Relaxed structures: Pm-3m ScPt3(110) on R-3m CuCrO2(01-12)

3 cells of ScPt3(110) on 2 of CuCrO2(01-12), with [1-10] along [2-1-10]; the film is strained by +4.4% and +0.4% in the plane and −1.3% along its normal. The learned potential PET-MAD placed the film on the substrate, for up to three pairs of terminations. DFT then relaxed up to 6 Å on each side of the interface, with the rest of the substrate held and the rest of the film rigid, and the same atoms of each slab alone.

The interface (32 Cr, 32 Cu, 64 O, 45 Pt and 15 Sc atoms), relaxed in r2SCAN+rVV10:
188
Lattice="5.8661 0 0 -0.0278 11.9734 0 0 0 46.08" pbc="T T F"
O 1.264 2.547 6.949
O 4.199 2.547 6.95
O 1.252 8.534 6.95
O 4.184 8.534 6.949
Cu 1.269 0.777 7.521
Cu 4.211 0.777 7.521
Cr 2.732 3.567 7.538
Cr 5.665 3.57 7.538
Cu 1.264 6.764 7.521
Cu 4.188 6.764 7.521
Cr 2.718 9.557 7.538
Cr 5.651 9.554 7.538
O 1.266 4.933 7.906
O 4.198 4.933 7.906
O 1.251 10.92 7.906
O 4.186 10.92 7.906
O 2.732 3.312 9.459
O 5.666 3.313 9.458
O 2.719 9.299 9.458
O 5.652 9.299 9.459
Cr 1.264 4.548 9.898
Cr 4.198 4.548 9.897
Cr 1.251 10.535 9.897
Cr 4.184 10.534 9.898
Cu 2.743 1.535 9.959
Cu 5.672 1.534 9.955
Cu 2.725 7.521 9.955
Cu 5.662 7.522 9.959
O 2.732 5.744 10.436
O 5.664 5.744 10.437
O 2.717 11.731 10.437
O 5.651 11.73 10.436
O 1.263 4.05 11.84
O 4.196 4.05 11.84
O 1.249 10.036 11.84
O 4.182 10.036 11.84
Cu 1.271 2.288 12.368
Cu 4.204 2.288 12.368
Cr 2.73 5.281 12.368
Cr 5.663 5.281 12.368
Cu 1.257 8.274 12.368
Cu 4.19 8.274 12.368
Cr 2.716 11.268 12.368
Cr 5.649 11.268 12.368
O 1.278 0.525 12.895
O 4.211 0.525 12.895
O 1.264 6.512 12.895
O 4.197 6.512 12.895
O 2.766 4.79 14.292
O 5.699 4.79 14.292
O 2.752 10.776 14.292
O 5.685 10.776 14.292
Cr 1.314 0.034 14.819
Cr 4.247 0.034 14.819
Cu 2.773 3.027 14.819
Cu 5.707 3.027 14.819
Cr 1.3 6.021 14.819
Cr 4.233 6.021 14.819
Cu 2.76 9.014 14.819
Cu 5.693 9.014 14.819
O 2.781 1.265 15.347
O 5.714 1.265 15.347
O 2.767 7.252 15.347
O 5.7 7.252 15.347
O 1.336 5.529 16.743
O 4.269 5.529 16.743
O 1.322 11.516 16.743
O 4.255 11.516 16.743
Cr 2.817 0.774 17.271
Cr 5.75 0.774 17.271
Cu 1.343 3.767 17.271
Cu 4.276 3.767 17.271
Cr 2.803 6.761 17.271
Cr 5.736 6.761 17.271
Cu 1.329 9.754 17.271
Cu 4.263 9.754 17.271
O 1.351 2.005 17.798
O 4.284 2.005 17.798
O 1.337 7.992 17.798
O 4.27 7.992 17.798
O 2.853 0.282 19.195
O 5.786 0.282 19.195
O 2.839 6.269 19.195
O 5.772 6.269 19.195
Cr 1.387 1.514 19.722
Cr 4.32 1.514 19.722
Cu 2.846 4.507 19.722
Cu 5.779 4.507 19.722
Cr 1.373 7.5 19.722
Cr 4.306 7.5 19.722
Cu 2.832 10.494 19.722
Cu 5.765 10.494 19.722
O 2.839 8.73 20.229
O 5.773 8.73 20.23
O 2.854 2.747 20.25
O 5.787 2.747 20.251
O 4.357 1.046 21.65
O 1.412 7.01 21.636
O 4.345 7.013 21.637
O 1.425 1.042 21.65
Cr 2.875 8.249 22.148
Cr 5.814 8.249 22.149
Cr 2.889 2.278 22.185
Cr 5.829 2.278 22.186
Cu 1.425 5.248 22.192
Cu 4.356 5.258 22.206
Cu 1.407 11.247 22.152
Cu 4.34 11.252 22.152
O 4.345 9.48 22.647
O 1.426 3.487 22.74
O 4.359 3.493 22.739
O 1.413 9.478 22.658
O 2.921 1.802 24.099
O 5.842 1.801 24.099
O 2.916 7.782 24.056
O 5.845 7.782 24.057
Cu 0.011 5.99 24.414
Cu 2.891 5.989 24.413
Cu 0.002 0.054 24.628
Cu 2.925 0.054 24.627
Cr 1.446 9.018 24.588
Cr 4.379 9.039 24.56
Cr 1.447 2.992 24.735
Cr 4.38 3.032 24.686
O 2.904 4.263 25.048
O 5.85 4.263 25.05
O -0.02 10.235 24.974
O 2.908 10.235 24.972
Pt 2.839 1.461 26.864
Pt 5.858 1.464 26.864
Pt 2.906 5.33 26.929
Pt 5.792 5.333 26.927
Pt 2.887 9.45 26.943
Pt 5.801 9.445 26.942
Sc 1.409 7.376 28.094
Sc 1.412 3.404 28.197
Pt 4.34 7.377 28.209
Sc 1.395 11.443 28.159
Pt 4.328 11.448 28.222
Pt 4.345 3.389 28.251
Pt 2.876 1.422 29.586
Pt 5.821 1.421 29.586
Pt 2.869 5.421 29.583
Pt 5.81 5.422 29.583
Pt 2.85 9.373 29.563
Pt 5.811 9.373 29.564
Pt 1.402 7.399 30.936
Sc 4.334 7.405 30.936
Pt 1.392 11.383 30.934
Sc 4.325 11.379 30.937
Pt 1.41 3.418 30.957
Sc 4.343 3.42 30.959
Pt 2.882 1.414 32.318
Pt 5.815 1.414 32.318
Pt 2.873 5.405 32.318
Pt 5.806 5.405 32.318
Pt 2.864 9.396 32.318
Pt 5.797 9.396 32.318
Sc 1.411 3.409 33.705
Pt 4.344 3.409 33.705
Sc 1.402 7.4 33.705
Pt 4.335 7.4 33.705
Sc 1.392 11.391 33.705
Pt 4.325 11.391 33.705
Pt 2.876 1.414 35.071
Pt 5.824 1.414 35.072
Pt 2.867 5.405 35.071
Pt 5.815 5.405 35.072
Pt 2.857 9.396 35.071
Pt 5.806 9.397 35.072
Sc 4.342 3.41 36.424
Sc 4.333 7.401 36.424
Sc 4.324 11.392 36.424
Pt 1.414 3.412 36.472
Pt 1.404 7.403 36.472
Pt 1.395 11.394 36.472
Pt 2.841 1.417 37.947
Pt 5.861 1.418 37.944
Pt 2.832 5.408 37.947
Pt 5.852 5.409 37.944
Pt 2.823 9.399 37.947
Pt 5.842 9.4 37.944
Pt 4.348 3.41 38.988
Pt 4.339 7.402 38.988
Pt 4.33 11.393 38.988
Sc 1.411 3.414 39.108
Sc 1.402 7.406 39.108
Sc 1.393 11.397 39.108

The strained slab of Pm-3m ScPt3(110) alone (45 Pt and 15 Sc atoms), relaxed in r2SCAN+rVV10:
60
Lattice="5.8661 0 0 -0.0278 11.9734 0 0 0 25.6" pbc="T T F"
Pt 2.338 1.372 6.717
Pt 5.409 1.371 6.717
Pt 2.328 5.362 6.717
Pt 5.4 5.364 6.717
Pt 2.319 9.354 6.717
Pt 5.391 9.355 6.718
Sc 0.933 3.367 7.925
Sc 0.926 7.358 7.925
Sc 0.918 11.35 7.925
Pt 3.868 3.367 7.985
Pt 3.858 7.358 7.985
Pt 3.849 11.35 7.985
Pt 2.414 1.372 9.374
Pt 5.329 1.371 9.374
Pt 2.405 5.363 9.374
Pt 5.319 5.362 9.374
Pt 2.396 9.354 9.374
Pt 5.31 9.354 9.374
Pt 0.933 3.367 10.732
Sc 3.866 3.367 10.729
Pt 0.923 7.358 10.733
Sc 3.857 7.358 10.729
Pt 0.914 11.349 10.733
Sc 3.848 11.349 10.729
Pt 2.403 1.371 12.095
Pt 5.336 1.371 12.095
Pt 2.394 5.362 12.095
Pt 5.327 5.362 12.095
Pt 2.385 9.353 12.095
Pt 5.318 9.353 12.095
Sc 0.932 3.367 13.482
Pt 3.865 3.367 13.482
Sc 0.923 7.358 13.482
Pt 3.856 7.358 13.482
Sc 0.913 11.349 13.482
Pt 3.846 11.349 13.482
Pt 2.397 1.372 14.848
Pt 5.345 1.372 14.849
Pt 2.388 5.363 14.848
Pt 5.336 5.363 14.849
Pt 2.378 9.354 14.848
Pt 5.327 9.354 14.849
Pt 0.935 3.369 16.249
Sc 3.863 3.368 16.201
Pt 0.925 7.36 16.249
Sc 3.854 7.359 16.201
Sc 3.845 11.35 16.201
Pt 0.916 11.351 16.249
Pt 2.362 1.374 17.724
Pt 5.382 1.375 17.721
Pt 2.353 5.365 17.724
Pt 5.373 5.367 17.721
Pt 2.344 9.357 17.724
Pt 5.363 9.358 17.721
Pt 3.869 3.368 18.765
Pt 3.86 7.359 18.765
Pt 3.85 11.35 18.765
Sc 0.932 3.372 18.885
Sc 0.923 7.363 18.885
Sc 0.914 11.354 18.885

The interface (32 Cr, 32 Cu, 64 O, 45 Pt and 15 Sc atoms), relaxed in r2SCAN+rVV10:
188
Lattice="5.8661 0 0 -0.0278 11.9734 0 0 0 46.08" pbc="T T F"
O 1.264 2.547 6.891
O 4.199 2.547 6.891
O 1.252 8.534 6.891
O 4.184 8.534 6.891
Cu 1.269 0.777 7.462
Cu 4.211 0.777 7.462
Cr 2.732 3.567 7.479
Cr 5.665 3.57 7.479
Cu 1.264 6.764 7.462
Cu 4.188 6.764 7.462
Cr 2.718 9.557 7.479
Cr 5.651 9.554 7.479
O 1.266 4.933 7.847
O 4.198 4.933 7.847
O 1.251 10.92 7.847
O 4.186 10.92 7.847
O 2.732 3.312 9.4
O 5.666 3.313 9.399
O 2.719 9.299 9.399
O 5.652 9.299 9.4
Cr 1.264 4.548 9.839
Cr 4.198 4.548 9.838
Cr 1.251 10.535 9.838
Cr 4.184 10.534 9.839
Cu 2.743 1.535 9.9
Cu 5.672 1.534 9.896
Cu 2.725 7.521 9.896
Cu 5.662 7.522 9.9
O 2.732 5.744 10.377
O 5.664 5.744 10.378
O 2.717 11.731 10.378
O 5.651 11.73 10.377
O 1.263 4.05 11.781
O 4.196 4.05 11.781
O 1.249 10.036 11.781
O 4.182 10.036 11.781
Cu 1.271 2.288 12.309
Cu 4.204 2.288 12.309
Cr 2.73 5.281 12.309
Cr 5.663 5.281 12.309
Cu 1.257 8.274 12.309
Cu 4.19 8.274 12.309
Cr 2.716 11.268 12.309
Cr 5.649 11.268 12.309
O 1.278 0.525 12.836
O 4.211 0.525 12.836
O 1.264 6.512 12.836
O 4.197 6.512 12.836
O 2.766 4.79 14.233
O 5.699 4.79 14.233
O 2.752 10.776 14.233
O 5.685 10.776 14.233
Cr 1.314 0.034 14.76
Cr 4.247 0.034 14.76
Cu 2.773 3.027 14.76
Cu 5.707 3.027 14.76
Cr 1.3 6.021 14.76
Cr 4.233 6.021 14.76
Cu 2.76 9.014 14.76
Cu 5.693 9.014 14.76
O 2.781 1.265 15.288
O 5.714 1.265 15.288
O 2.767 7.252 15.288
O 5.7 7.252 15.288
O 1.336 5.529 16.684
O 4.269 5.529 16.684
O 1.322 11.516 16.684
O 4.255 11.516 16.684
Cr 2.817 0.774 17.212
Cr 5.75 0.774 17.212
Cu 1.343 3.767 17.212
Cu 4.276 3.767 17.212
Cr 2.803 6.761 17.212
Cr 5.736 6.761 17.212
Cu 1.329 9.754 17.212
Cu 4.263 9.754 17.212
O 1.351 2.005 17.739
O 4.284 2.005 17.739
O 1.337 7.992 17.739
O 4.27 7.992 17.739
O 2.853 0.282 19.136
O 5.786 0.282 19.136
O 2.839 6.269 19.136
O 5.772 6.269 19.136
Cr 1.387 1.514 19.663
Cr 4.32 1.514 19.663
Cu 2.846 4.507 19.663
Cu 5.779 4.507 19.663
Cr 1.373 7.5 19.663
Cr 4.306 7.5 19.663
Cu 2.832 10.494 19.663
Cu 5.765 10.494 19.663
O 5.772 8.731 20.131
O 2.856 2.744 20.246
O 5.787 2.746 20.194
O 2.841 8.728 20.153
O 1.417 1.056 21.609
O 4.356 1.057 21.607
O 1.419 7.005 21.561
O 4.359 7.005 21.561
Cr 5.823 8.261 22.031
Cr 5.822 2.295 22.145
Cu 1.419 5.238 22.105
Cu 4.367 5.235 22.105
Cr 2.889 8.251 22.066
Cu 1.423 11.261 22.078
Cu 4.328 11.26 22.072
Cr 2.885 2.267 22.189
O 1.433 9.485 22.531
O 4.347 9.486 22.532
O 1.448 3.485 22.693
O 4.33 3.481 22.699
O -0.005 7.791 23.902
O 2.93 7.794 23.977
O 5.845 1.857 24.055
Cu 2.916 5.983 24.155
Cu -0.008 6.037 24.327
O 2.92 1.788 24.363
Cu 2.908 11.896 24.367
Cr 1.405 9.015 24.461
Cr 4.451 9.017 24.46
Cu 0.002 0.1 24.566
Cr 1.396 3.092 24.703
Cr 4.436 3.104 24.707
O -0.006 10.279 24.822
O 5.85 4.339 24.907
O 2.914 4.353 25.014
O 2.926 10.155 24.952
Sc 2.934 1.366 26.742
Pt 0.008 1.448 26.83
Sc 2.929 5.383 26.8
Pt -0.006 9.34 26.803
Pt -0.003 5.514 26.929
Sc 2.926 9.576 26.925
Pt 1.505 3.411 27.995
Pt 4.362 3.409 27.988
Pt 1.508 7.463 28.079
Pt 4.349 7.463 28.079
Pt 1.433 11.456 28.093
Pt 4.404 11.457 28.094
Sc 0.009 1.478 29.512
Pt 2.943 1.455 29.472
Sc 0 5.428 29.518
Pt 2.934 5.427 29.485
Sc -0.01 9.423 29.515
Pt 2.924 9.443 29.558
Pt 1.488 3.448 30.872
Pt 4.388 3.448 30.871
Pt 1.471 7.423 30.888
Pt 4.387 7.423 30.888
Pt 1.47 11.439 30.901
Pt 4.369 11.44 30.902
Pt 0.01 1.452 32.253
Sc 2.943 1.452 32.253
Pt 0.001 5.443 32.253
Sc 2.934 5.443 32.253
Pt -0.009 9.434 32.253
Sc 2.924 9.434 32.253
Pt 1.472 3.447 33.64
Pt 4.405 3.447 33.64
Pt 1.463 7.438 33.64
Pt 4.396 7.438 33.64
Pt 1.453 11.429 33.64
Pt 4.386 11.429 33.64
Sc 0.013 1.452 35.013
Pt 2.943 1.453 35.004
Sc 0.004 5.443 35.013
Pt 2.934 5.444 35.004
Sc -0.006 9.434 35.013
Pt 2.925 9.435 35.004
Pt 1.468 3.447 36.348
Pt 4.416 3.449 36.347
Pt 1.459 7.439 36.348
Pt 4.406 7.44 36.347
Pt 1.449 11.43 36.348
Pt 4.397 11.431 36.347
Pt 0.015 1.456 37.751
Sc 2.952 1.455 37.825
Pt 0.006 5.447 37.751
Sc 2.943 5.446 37.825
Pt -0.003 9.438 37.751
Sc 2.934 9.437 37.825
Pt 1.544 3.452 39.021
Pt 4.354 3.45 39.02
Pt 1.534 7.443 39.021
Pt 4.344 7.441 39.02
Pt 1.525 11.434 39.021
Pt 4.335 11.433 39.02

The strained slab of Pm-3m ScPt3(110) alone (45 Pt and 15 Sc atoms), relaxed in r2SCAN+rVV10:
60
Lattice="5.8661 0 0 -0.0278 11.9734 0 0 0 25.6" pbc="T T F"
Sc 2.738 1.3 6.708
Sc 2.729 5.291 6.708
Sc 2.718 9.282 6.708
Pt 5.673 1.299 6.835
Pt 5.663 5.291 6.835
Pt 5.654 9.282 6.835
Pt 1.317 3.296 7.869
Pt 4.151 3.294 7.867
Pt 1.308 7.287 7.869
Pt 4.141 7.286 7.867
Pt 1.299 11.278 7.869
Pt 4.132 11.276 7.867
Pt 2.739 1.299 9.346
Pt 2.73 5.29 9.346
Pt 2.721 9.281 9.347
Sc 5.671 1.299 9.399
Sc 5.664 5.29 9.399
Sc 5.654 9.281 9.399
Pt 1.281 3.294 10.742
Pt 4.187 3.294 10.742
Pt 1.272 7.286 10.742
Pt 4.178 7.285 10.742
Pt 1.262 11.277 10.742
Pt 4.169 11.276 10.742
Sc 2.738 1.299 12.118
Pt 5.671 1.299 12.118
Sc 2.729 5.29 12.118
Pt 5.662 5.29 12.118
Sc 2.72 9.281 12.118
Pt 5.653 9.281 12.118
Pt 1.267 3.294 13.504
Pt 4.2 3.294 13.504
Pt 1.258 7.285 13.504
Pt 4.191 7.285 13.504
Pt 1.249 11.276 13.504
Pt 4.182 11.276 13.504
Pt 2.739 1.3 14.868
Sc 5.674 1.299 14.877
Pt 2.729 5.291 14.868
Sc 5.665 5.29 14.877
Pt 2.72 9.282 14.868
Sc 5.656 9.281 14.877
Pt 1.263 3.295 16.212
Pt 4.211 3.296 16.211
Pt 1.254 7.286 16.212
Pt 4.202 7.287 16.211
Pt 1.245 11.277 16.212
Pt 4.192 11.278 16.211
Pt 5.676 1.303 17.616
Pt 5.667 5.294 17.616
Pt 5.658 9.285 17.616
Sc 2.748 1.302 17.689
Sc 2.738 5.293 17.689
Sc 2.729 9.284 17.689
Pt 1.339 3.299 18.886
Pt 4.149 3.297 18.884
Pt 1.33 7.29 18.886
Pt 4.14 7.288 18.884
Pt 1.32 11.281 18.886
Pt 4.13 11.28 18.884
